Relaxed surfaces of PdNb2Te6 (C2/m)

Miller indices refer to the conventional cell with roughly a = 13.0 Å, b = 3.6 Å, c = 11.1 Å, beta = 114.0°. A slab's termination, or an adsorbate's site, needn't be the most stable one. Unless it was free, the lattice is the bulk crystal's, which may come from another functional.

A (20-1) slab (4 Nb, 2 Pd and 12 Te atoms), relaxed in r2SCAN+rVV10:
18
Lattice="3.5725 0 0 1.7863 10.1503 0 0 0 25.73" pbc="T T F"
Te 3.573 9.769 7.367
Te 1.786 3.264 7.883
Te 3.573 6.41 8.018
Nb 1.786 8.381 9.041
Pd 1.786 1.174 9.483
Nb 3.573 4.126 9.885
Te 1.786 6.09 10.931
Te 3.573 9.213 11.056
Te 1.786 2.768 11.569
Te 3.573 0.701 14.161
Te 3.573 4.407 14.674
Te 1.786 7.529 14.799
Nb 3.573 9.493 15.845
Pd 3.573 2.295 16.247
Nb 1.786 5.239 16.689
Te 3.573 7.209 17.712
Te 3.573 0.205 17.847
Te 3.573 3.851 18.363

A (40-3) slab (8 Nb, 4 Pd and 24 Te atoms), relaxed in r2SCAN+rVV10:
36
Lattice="3.5725 0 0 1.7863 22.5024 0 0 0 28.2695" pbc="T T F"
Te 3.573 1.677 7.503
Te 1.786 20.459 7.998
Te 3.573 5.137 9.023
Nb 1.786 3.025 9.201
Pd 3.573 0.04 9.6
Te 1.786 17.409 9.587
Nb 3.573 19.593 9.994
Te 3.573 14.342 10.387
Te 3.573 10.671 11.01
Te 3.573 2.152 11.171
Te 1.786 20.962 11.698
Nb 1.786 15.772 12.037
Pd 3.573 12.817 12.537
Te 3.573 17.957 12.466
Te 3.573 7.662 12.699
Nb 1.786 9.854 13.028
Te 1.786 4.686 13.596
Te 3.573 14.969 14.043
Te 1.786 0.999 14.226
Te 3.573 11.282 14.673
Nb 3.573 6.115 15.242
Te 1.786 8.307 15.571
Pd 1.786 3.152 15.733
Te 3.573 20.514 15.804
Nb 3.573 0.197 16.232
Te 1.786 17.509 16.571
Te 1.786 13.817 17.099
Te 1.786 5.298 17.26
Te 1.786 1.626 17.882
Nb 3.573 18.878 18.276
Pd 1.786 15.929 18.67
Te 1.786 21.062 18.682
Nb 3.573 12.943 19.068
Te 1.786 10.832 19.246
Te 1.786 18.012 20.272
Te 1.786 14.291 20.767
